Relaxed structures: In(101) on NaF(001) (rock salt structure)

The metal film is strained to fit the substrate, and the learned potential PET-MAD placed it. DFT then relaxed the substrate's upper half and the film's two nearest planes, with the rest of the film rigid.

The strained film alone (48 In atoms), relaxed in r2SCAN+rVV10:
48
Lattice="3.2319 9.6958 0 -9.6958 6.4639 0 0 0 29.0402" pbc="T T F"
In -6.595 5.156 15.541
In -5.506 8.375 15.524
In -7.593 10.89 15.515
In -1.117 3.583 15.55
In -3.334 5.998 15.561
In -0.078 6.86 15.558
In -8.691 7.606 15.573
In -2.238 9.204 15.591
In 0.997 10.126 15.583
In -4.37 11.624 15.607
In -1.194 12.5 15.571
In -6.548 14.116 15.597
In -0.749 1.665 18.241
In -2.899 4.069 18.228
In 0.358 4.894 18.221
In -8.289 5.697 18.237
In -5.068 6.487 18.219
In -1.822 7.292 18.229
In 1.389 8.131 18.24
In -7.185 8.941 18.234
In -3.985 9.722 18.229
In -0.751 10.551 18.239
In -6.137 12.171 18.24
In -2.906 12.973 18.231
In -2.629 2.185 20.8
In 0.603 2.993 20.8
In -4.784 4.609 20.8
In -1.552 5.417 20.8
In 1.68 6.225 20.8
In -6.938 7.033 20.8
In -3.707 7.841 20.8
In -0.475 8.649 20.8
In 2.757 9.457 20.8
In -5.861 10.265 20.8
In -2.629 11.073 20.8
In -4.784 13.497 20.8
In -1.332 3.401 23.499
In -6.719 5.017 23.499
In -3.487 5.825 23.499
In -0.255 6.633 23.499
In -8.873 7.441 23.499
In -5.642 8.249 23.499
In -2.41 9.057 23.499
In 0.822 9.865 23.499
In -7.796 10.673 23.499
In -4.564 11.481 23.499
In -1.332 12.289 23.499
In -6.719 13.905 23.499

The substrate's slab alone (44 F and 44 Na atoms), relaxed in r2SCAN+rVV10:
88
Lattice="3.2319 9.6958 0 -9.6958 6.4639 0 0 0 29.0402" pbc="T T F"
F -1.614 1.613 5.5
Na -3.231 3.228 5.533
Na 0.001 3.228 5.533
F -4.846 4.845 5.5
F -1.614 4.845 5.5
Na -6.463 6.46 5.533
Na -3.231 6.46 5.533
Na 0.001 6.46 5.533
F -8.078 8.077 5.5
F -4.846 8.077 5.5
F -1.614 8.077 5.5
F 1.618 8.077 5.5
Na -6.463 9.692 5.533
Na -3.231 9.692 5.533
Na 0.001 9.692 5.533
F -8.078 11.309 5.5
F -4.846 11.309 5.5
F -1.614 11.309 5.5
Na -6.463 12.924 5.533
Na -3.231 12.924 5.533
F -4.846 14.54 5.5
Na -6.463 16.156 5.533
F 0 0 7.819
Na -1.616 1.616 7.819
F -3.232 3.232 7.819
F 0 3.232 7.819
Na -4.848 4.848 7.819
Na -1.616 4.848 7.819
Na 1.616 4.848 7.819
F -6.464 6.464 7.819
F -3.232 6.464 7.819
F 0 6.464 7.819
Na -8.08 8.08 7.819
Na -4.848 8.08 7.819
Na -1.616 8.08 7.819
Na 1.616 8.08 7.819
F -6.464 9.696 7.819
F -3.232 9.696 7.819
F 0 9.696 7.819
Na -4.848 11.312 7.819
Na -1.616 11.312 7.819
F -6.464 12.928 7.819
F -3.232 12.928 7.819
Na -4.848 14.544 7.819
Na 0 0 10.105
F -1.616 1.616 10.105
Na -3.232 3.232 10.105
Na 0 3.232 10.105
F -4.848 4.848 10.105
F -1.616 4.848 10.105
F 1.616 4.848 10.105
Na -6.464 6.464 10.105
Na -3.232 6.464 10.105
Na 0 6.464 10.105
F -8.08 8.08 10.105
F -4.848 8.08 10.105
F -1.616 8.08 10.105
F 1.616 8.08 10.105
Na -6.464 9.696 10.105
Na -3.232 9.696 10.105
Na 0 9.696 10.105
F -4.848 11.312 10.105
F -1.616 11.312 10.105
Na -6.464 12.928 10.105
Na -3.232 12.928 10.105
F -4.848 14.544 10.105
F 0 0.001 12.426
Na -1.616 1.617 12.388
F -3.232 3.233 12.426
F 0 3.233 12.426
Na -4.848 4.849 12.388
Na -1.616 4.849 12.388
Na 1.616 4.849 12.388
F -6.464 6.465 12.426
F -3.232 6.465 12.426
F 0 6.465 12.426
Na -8.08 8.081 12.388
Na -4.848 8.081 12.388
Na -1.616 8.081 12.388
Na 1.616 8.081 12.388
F -6.464 9.697 12.426
F -3.232 9.697 12.426
F 0 9.697 12.426
Na -4.848 11.313 12.388
Na -1.616 11.313 12.388
F -6.464 12.929 12.426
F -3.232 12.929 12.426
Na -4.848 14.545 12.388

The strained film alone (48 In atoms), relaxed in r2SCAN+rVV10:
48
Lattice="3.2319 9.6958 0 -9.6958 6.4639 0 0 0 29.0402" pbc="T T F"
In -3.919 2.896 14.833
In -0.687 3.704 14.833
In -6.073 5.32 14.833
In -2.841 6.128 14.833
In 0.391 6.936 14.833
In -8.228 7.744 14.833
In -4.996 8.552 14.833
In -1.764 9.36 14.833
In 1.468 10.168 14.833
In -7.151 10.976 14.833
In -3.919 11.784 14.833
In -6.073 14.208 14.833
In -0.323 1.668 17.499
In -2.477 4.092 17.499
In 0.755 4.9 17.499
In -7.864 5.708 17.499
In -4.632 6.516 17.499
In -1.4 7.324 17.499
In 1.832 8.132 17.499
In -6.787 8.94 17.499
In -3.555 9.748 17.499
In -0.323 10.556 17.499
In -5.709 12.172 17.499
In -2.477 12.98 17.499
In -2.299 2.125 20.065
In 0.933 2.933 20.065
In -4.454 4.549 20.065
In -1.222 5.357 20.065
In 2.01 6.165 20.065
In -6.608 6.973 20.065
In -3.377 7.781 20.065
In -0.145 8.589 20.065
In 3.087 9.397 20.065
In -5.531 10.205 20.065
In -2.299 11.013 20.065
In -4.454 13.437 20.065
In -1.002 3.341 22.765
In -6.389 4.957 22.765
In -3.157 5.765 22.765
In 0.075 6.573 22.765
In -8.544 7.381 22.765
In -5.312 8.189 22.765
In -2.08 8.997 22.765
In 1.152 9.805 22.765
In -7.466 10.613 22.765
In -4.234 11.421 22.765
In -1.002 12.229 22.765
In -6.389 13.845 22.765
